Relaxed surfaces of Ba4GeO3 (Cmcm)

Miller indices refer to the conventional cell with roughly a = 5.5 Å, b = 34.6 Å, c = 4.1 Å. A slab's termination, or an adsorbate's site, needn't be the most stable one. Unless it was free, the lattice is the bulk crystal's, which may come from another functional.

A (061) slab (24 Ba, 6 Ge and 18 O atoms), relaxed in RPBE with the first 20 atoms held:
48
Lattice="5.5943 0 0 2.7971 21.7071 0 0 0 25.6492" pbc="T T F"
Ba 5.594 10.165 10.884
O 2.797 10.265 10.954
O 5.594 21.61 11.298
Ba 0 0.003 11.367
Ge 5.594 3.817 11.504
Ba 5.594 19.072 12.052
O 2.797 19.151 12.108
O 5.594 16.008 12.439
Ba 2.797 16.101 12.504
Ba 2.797 2.012 12.772
Ba 2.797 5.781 12.877
Ba 5.594 13.4 13.145
O 2.797 13.492 13.21
O 5.594 10.349 13.541
Ba 2.797 10.429 13.597
Ge 5.594 3.977 14.145
Ba 5.594 7.79 14.282
O 2.797 7.89 14.352
O 5.594 19.235 14.695
Ba 2.797 19.335 14.765
Ba 5.594 1.96 7.681
O 2.797 2.042 7.963
Ge 5.594 6.453 8.226
Ba 5.594 21.284 8.739
O 2.797 21.433 8.779
Ba 2.797 4.304 9.036
Ba 2.797 8.187 9.238
Ba 2.797 18.323 9.27
O 5.594 18.293 9.453
Ba 5.594 15.684 9.796
O 2.797 15.808 9.869
Ba 2.797 12.852 10.406
O 5.594 12.741 10.552
Ge 5.594 6.339 10.757
Ge 5.594 1.454 14.892
O 2.797 16.759 15.097
Ba 5.594 16.649 15.243
O 5.594 13.692 15.781
Ba 2.797 13.817 15.853
O 2.797 11.208 16.196
Ba 5.594 11.177 16.38
Ba 5.594 21.313 16.411
Ba 2.797 3.489 16.613
O 5.594 8.068 16.871
Ba 2.797 8.216 16.911
Ge 5.594 1.34 17.423
O 2.797 5.751 17.686
Ba 5.594 5.833 17.968

A (061) slab (24 Ba, 6 Ge and 18 O atoms), relaxed in RPBE with the first 32 atoms held:
48
Lattice="5.5943 0 0 2.7971 21.7071 0 0 0 25.6492" pbc="T T F"
Ba 5.594 1.96 6.431
O 2.797 2.042 6.713
Ge 5.594 6.453 6.976
Ba 5.594 21.284 7.489
O 2.797 21.433 7.529
Ba 2.797 4.304 7.786
Ba 2.797 8.187 7.988
Ba 2.797 18.323 8.02
O 5.594 18.293 8.203
Ba 5.594 15.684 8.546
O 2.797 15.808 8.619
Ba 2.797 12.852 9.156
O 5.594 12.741 9.302
Ge 5.594 6.339 9.507
Ba 5.594 10.165 9.634
O 2.797 10.265 9.704
O 5.594 21.61 10.048
Ba 0 0.003 10.117
Ge 5.594 3.817 10.254
Ba 5.594 19.072 10.802
O 2.797 19.151 10.858
O 5.594 16.008 11.189
Ba 2.797 16.101 11.254
Ba 2.797 2.012 11.522
Ba 2.797 5.781 11.627
Ba 5.594 13.4 11.895
O 2.797 13.492 11.96
O 5.594 10.349 12.291
Ba 2.797 10.429 12.347
Ge 5.594 3.977 12.895
Ba 5.594 7.79 13.032
O 2.797 7.89 13.102
Ba 2.797 19.289 13.572
Ge 5.594 1.439 13.665
O 2.797 16.733 13.857
O 5.595 19.165 13.893
Ba 5.595 16.612 14.114
O 5.594 13.662 14.55
Ba 2.797 13.791 14.601
O 2.797 11.195 14.948
Ba 5.594 11.161 15.141
Ba 2.797 3.502 15.341
Ba 5.595 21.268 15.397
O 5.594 8.058 15.619
Ba 2.797 8.211 15.661
Ge 5.593 1.416 16.197
O 2.797 5.753 16.437
Ba 5.594 5.826 16.728

A (061) slab with N added as an adsorbate (24 Ba, 6 Ge, 1 N and 18 O atoms), relaxed in RPBE with the first 32 atoms held:
49
Lattice="5.5943 0 0 2.7971 21.7071 0 0 0 25.6492" pbc="T T F"
Ba 5.594 1.96 6.431
O 2.797 2.042 6.713
Ge 5.594 6.453 6.976
Ba 5.594 21.284 7.489
O 2.797 21.433 7.529
Ba 2.797 4.304 7.786
Ba 2.797 8.187 7.988
Ba 2.797 18.323 8.02
O 5.594 18.293 8.203
Ba 5.594 15.684 8.546
O 2.797 15.808 8.619
Ba 2.797 12.852 9.156
O 5.594 12.741 9.302
Ge 5.594 6.339 9.507
Ba 5.594 10.165 9.634
O 2.797 10.265 9.704
O 5.594 21.61 10.048
Ba 0 0.003 10.117
Ge 5.594 3.817 10.254
Ba 5.594 19.072 10.802
O 2.797 19.151 10.858
O 5.594 16.008 11.189
Ba 2.797 16.101 11.254
Ba 2.797 2.012 11.522
Ba 2.797 5.781 11.627
Ba 5.594 13.4 11.895
O 2.797 13.492 11.96
O 5.594 10.349 12.291
Ba 2.797 10.429 12.347
Ge 5.594 3.977 12.895
Ba 5.594 7.79 13.032
O 2.797 7.89 13.102
Ba 2.788 19.263 13.525
Ge 5.642 1.473 13.719
O 2.712 16.788 13.838
O 5.546 19.364 13.897
Ba 5.61 16.563 14.142
O 5.547 13.971 14.493
Ba 2.802 13.809 14.605
O 2.657 11.265 14.928
Ba 5.637 11.084 15.137
Ba 5.559 21.425 15.199
O 5.571 8.499 15.509
Ba 2.879 3.862 15.574
Ba 2.81 8.339 15.67
Ge 5.683 1.779 16.356
N 5.443 3.539 16.702
O 2.604 6.049 16.696
Ba 5.694 5.972 17.232

A (061) slab with N added as an adsorbate (24 Ba, 6 Ge, 1 N and 18 O atoms), relaxed in RPBE with the first 32 atoms held:
49
Lattice="5.5943 0 0 2.7971 21.7071 0 0 0 25.6492" pbc="T T F"
Ba 5.594 1.96 6.431
O 2.797 2.042 6.713
Ge 5.594 6.453 6.976
Ba 5.594 21.284 7.489
O 2.797 21.433 7.529
Ba 2.797 4.304 7.786
Ba 2.797 8.187 7.988
Ba 2.797 18.323 8.02
O 5.594 18.293 8.203
Ba 5.594 15.684 8.546
O 2.797 15.808 8.619
Ba 2.797 12.852 9.156
O 5.594 12.741 9.302
Ge 5.594 6.339 9.507
Ba 5.594 10.165 9.634
O 2.797 10.265 9.704
O 5.594 21.61 10.048
Ba 0 0.003 10.117
Ge 5.594 3.817 10.254
Ba 5.594 19.072 10.802
O 2.797 19.151 10.858
O 5.594 16.008 11.189
Ba 2.797 16.101 11.254
Ba 2.797 2.012 11.522
Ba 2.797 5.781 11.627
Ba 5.594 13.4 11.895
O 2.797 13.492 11.96
O 5.594 10.349 12.291
Ba 2.797 10.429 12.347
Ge 5.594 3.977 12.895
Ba 5.594 7.79 13.032
O 2.797 7.89 13.102
Ge 5.486 1.458 13.486
Ba 2.901 19.323 13.772
O 2.805 16.46 13.923
Ba 5.647 16.521 14.105
O 5.663 19.013 14.116
O 5.579 13.596 14.556
Ba 2.822 13.834 14.582
O 2.648 10.978 14.994
Ba 2.699 3.379 15.217
Ba 5.656 11.139 15.171
O 5.566 8.03 15.617
Ba 2.795 8.24 15.641
Ge 0.364 0.869 15.909
N 2.876 20.764 16.043
Ba 5.797 20.538 16.108
O 2.514 5.585 16.351
Ba 5.646 5.805 16.629

A (061) slab (24 Ba, 6 Ge and 18 O atoms), relaxed in RPBE with the first 32 atoms held:
48
Lattice="5.5943 0 0 2.7971 21.7071 0 0 0 25.6492" pbc="T T F"
Ba 5.594 1.96 6.431
O 2.797 2.042 6.713
Ge 5.594 6.453 6.976
Ba 5.594 21.284 7.489
O 2.797 21.433 7.529
Ba 2.797 4.304 7.786
Ba 2.797 8.187 7.988
Ba 2.797 18.323 8.02
O 5.594 18.293 8.203
Ba 5.594 15.684 8.546
O 2.797 15.808 8.619
Ba 2.797 12.852 9.156
O 5.594 12.741 9.302
Ge 5.594 6.339 9.507
Ba 5.594 10.165 9.634
O 2.797 10.265 9.704
O 5.594 21.61 10.048
Ba 0 0.003 10.117
Ge 5.594 3.817 10.254
Ba 5.594 19.072 10.802
O 2.797 19.151 10.858
O 5.594 16.008 11.189
Ba 2.797 16.101 11.254
Ba 2.797 2.012 11.522
Ba 2.797 5.781 11.627
Ba 5.594 13.4 11.895
O 2.797 13.492 11.96
O 5.594 10.349 12.291
Ba 2.797 10.429 12.347
Ge 5.594 3.977 12.895
Ba 5.594 7.79 13.032
O 2.797 7.89 13.102
Ba 2.796 19.281 13.572
Ge 5.591 1.45 13.676
O 2.693 16.727 13.859
O 5.563 19.177 13.903
Ba 5.629 16.6 14.126
O 5.546 13.698 14.544
Ba 2.808 13.796 14.596
O 2.626 11.182 14.949
Ba 5.651 11.158 15.159
Ba 2.759 3.54 15.358
Ba 5.582 21.276 15.394
O 5.568 8.129 15.615
Ba 2.8 8.251 15.649
Ge 5.578 1.426 16.207
O 2.535 5.792 16.458
Ba 5.667 5.914 16.819
